Relaxed structures: Ba3Cu2O5

In Ba3Cu2O5, every Cu atom was replaced by Mn, Fe, Ni or Zn. Each began in the structure of Ba3Cu2O5, and the atoms and the lattice relaxed within its symmetry.

Ba3Cu2O5 (Immm), relaxed in PBEsol (Quantum ESPRESSO):
{"group": "Immm", "cell": {"a": 3.788, "b": 4.056, "c": 20.787}, "sites": [["Ba", "2a", 0, 0, 0], ["Ba", "4i", 0, 0, 0.1845], ["Cu", "4i", 0, 0, 0.4064], ["O", "2c", 0, 0, 0.5], ["O", "4i", 0, 0, 0.3144], ["O", "4j", 0, 0.5, 0.4047]]}

Ba3Mn2O5 (Immm), spin-polarized, unstable to distortion according to a learned potential, relaxed in PBEsol (Quantum ESPRESSO):
{"group": "Immm", "cell": {"a": 3.894, "b": 3.945, "c": 20.885}, "sites": [["Ba", "2a", 0, 0, 0], ["Ba", "4i", 0, 0, 0.184], ["Mn", "4i", 0, 0, 0.4064], ["O", "2c", 0, 0, 0.5], ["O", "4i", 0, 0, 0.3152], ["O", "4j", 0, 0.5, 0.4057]]}

Ba3Fe2O5 (Immm), spin-polarized, relaxed in PBEsol (Quantum ESPRESSO):
{"group": "Immm", "cell": {"a": 3.922, "b": 3.93, "c": 20.608}, "sites": [["Ba", "2a", 0, 0, 0], ["Ba", "4i", 0, 0, 0.1826], ["Fe", "4i", 0, 0, 0.4066], ["O", "2c", 0, 0, 0.5], ["O", "4i", 0, 0, 0.3154], ["O", "4j", 0, 0.5, 0.0937]]}

Ba3Ni2O5 (Immm), spin-polarized, relaxed in PBEsol (Quantum ESPRESSO):
{"group": "Immm", "cell": {"a": 3.882, "b": 3.884, "c": 20.526}, "sites": [["Ba", "2a", 0, 0, 0], ["Ba", "4i", 0, 0, 0.1835], ["Ni", "4i", 0, 0, 0.4072], ["O", "2c", 0, 0, 0.5], ["O", "4i", 0, 0, 0.3155], ["O", "4j", 0, 0.5, 0.4049]]}

Ba3Zn2O5 (Immm), unstable to distortion according to a learned potential, relaxed in PBEsol (Quantum ESPRESSO):
{"group": "Immm", "cell": {"a": 3.708, "b": 4.205, "c": 21.292}, "sites": [["Ba", "2a", 0, 0, 0], ["Ba", "4i", 0, 0, 0.1861], ["O", "2c", 0, 0, 0.5], ["O", "4i", 0, 0, 0.3128], ["O", "4j", 0, 0.5, 0.4044], ["Zn", "4i", 0, 0, 0.4054]]}

Ba3Mn2O5 (Immm), held on the lattice of Ba3Cu2O5, spin-polarized, relaxed in r2SCAN (VASP):
{"group": "Immm", "cell": {"a": 3.802, "b": 4.077, "c": 20.96}, "sites": [["Ba", "2a", 0, 0, 0], ["Ba", "4i", 0, 0, 0.185], ["Mn", "4i", 0, 0, 0.4063], ["O", "2c", 0, 0, 0.5], ["O", "4i", 0, 0, 0.3148], ["O", "4j", 0, 0.5, 0.4052]]}

Ba3Mn2O5 (Immm), held on the lattice of Ba3Cu2O5, spin-polarized, relaxed in PBEsol (Quantum ESPRESSO):
{"group": "Immm", "cell": {"a": 3.788, "b": 4.056, "c": 20.787}, "sites": [["Ba", "2a", 0, 0, 0], ["Ba", "4i", 0, 0, 0.1845], ["Mn", "4i", 0, 0, 0.4064], ["O", "2c", 0, 0, 0.5], ["O", "4i", 0, 0, 0.3154], ["O", "4j", 0, 0.5, 0.4053]]}
